Relaxed point defects in NdRhSi3 (I4mm)

Each is one defect in a periodic cell, named by the atoms that it adds and removes. Nearby atoms may have rearranged, and its site needn't be the most stable one. Unless it was free, the lattice is the bulk crystal's, which may come from another functional.

One interstitial H atom (HNd2Rh2Si6), relaxed in r2SCAN with the lattice free:
11
Lattice="0.0091 -0.1626 -9.7995 -2.0835 1.9318 -14.6623 4.2102 4.3672 0.0657" pbc="T T T"
Si -0.023 3.7 -23.685
Rh 2.053 6.085 -21.093
Nd 0.006 3.888 -19.619
Si 2.051 4.398 -17.143
Rh -0.034 3.957 -16.236
Si -0.052 1.841 -12.419
Si 2.007 4.066 -12.361
Nd 4.096 4.119 -9.736
H 2.045 3.558 -8.722
Si -0.021 1.974 -7.486
Si 4.134 4.315 -4.074
